Relaxed structures from a DFT study of the aqueous cleavage of the Si-C bond of Si(OH)3-CH=CH2 (a cluster model of a low-k film, as made or after a plasma) by HF2⁻; 3 further explicit waters

They can include metastable forms and fragments. Learned potentials proposed many of the starting structures.

The reactants' complex (2 C, 2 F, 13 H, 6 O and 1 Si atoms, charge -1, singlet), relaxed in B3LYP-D4 in a continuum of water:
24
pbc="F F F"
C 1.868 -0.924 3.097
C 2.059 0.087 2.233
Si 1.121 0.28 0.657
O 0.081 -0.978 0.406
O 0.28 1.691 0.732
O 2.196 0.283 -0.587
F -2.998 0.945 -1.181
F -1.068 2.156 -1.499
O -0.257 -1.865 -2.201
O -2.519 -0.66 0.937
O 0.731 0.651 -2.877
H 1.13 -1.712 2.906
H 2.437 -1.009 4.03
H 2.814 0.845 2.484
H 0.056 1.251 -2.485
H -0.237 1.942 -0.075
H 1.795 0.435 -1.483
H -2.106 1.514 -1.344
H -1.209 -1.991 -2.329
H -0.869 -0.865 0.688
H -2.704 -0.159 1.747
H -2.766 -0.055 0.199
H 0.324 -0.243 -2.807
H -0.159 -1.618 -1.251

The products' complex (2 C, 2 F, 13 H, 6 O and 1 Si atoms, charge -1, singlet), relaxed in B3LYP-D4 in a continuum of water:
24
pbc="F F F"
C -1.294 2.434 1.093
C -1.838 2.23 2.297
Si 2.009 0.367 -1.17
O 2.199 0.224 0.435
O 0.663 1.167 -1.596
O 2.204 -1.033 -1.968
F -1.078 -2.046 0.086
F 3.227 1.305 -1.66
O -1.573 -0.247 -1.681
O 0.998 -3.152 -0.943
O 0.07 -0.511 1.809
H -0.329 2.937 0.975
H -1.79 2.102 0.175
H -1.341 2.561 3.216
H -0.414 -1.113 1.171
H -0.193 0.649 -1.661
H 1.784 -1.858 -1.582
H -2.803 1.724 2.413
H -1.68 -0.698 -2.532
H 1.4 -0.04 0.986
H 1.51 -3.543 -0.22
H 0.179 -2.763 -0.511
H -0.49 0.283 1.879
H -1.418 -0.979 -1.011

An intermediate (2 C, 2 F, 13 H, 6 O and 1 Si atoms, charge -1, singlet), relaxed in B3LYP-D4 in a continuum of water:
24
pbc="F F F"
C 1.123 -3.457 -0.931
C 0.848 -2.251 -1.453
Si 0.339 -0.715 -0.513
O -0.357 -1.616 0.895
O 1.342 0.04 0.602
O -1.192 -0.07 -0.845
F 1.022 0.306 -1.803
F -1.036 -0.561 2.892
O 0.688 3.055 -1.567
O -2.124 1.416 1.314
O -0.195 3.346 1.075
H 1.041 -3.659 0.143
H 1.451 -4.298 -1.554
H 0.971 -2.139 -2.539
H -1.039 -2.259 0.653
H 1.922 0.704 0.205
H -1.205 0.505 -1.625
H -0.711 -1.053 1.969
H 0.381 3.149 -0.636
H 0.823 2.094 -1.682
H -1.827 0.813 2.028
H -1.897 0.911 0.499
H 0.528 3.08 1.663
H -0.896 2.657 1.21
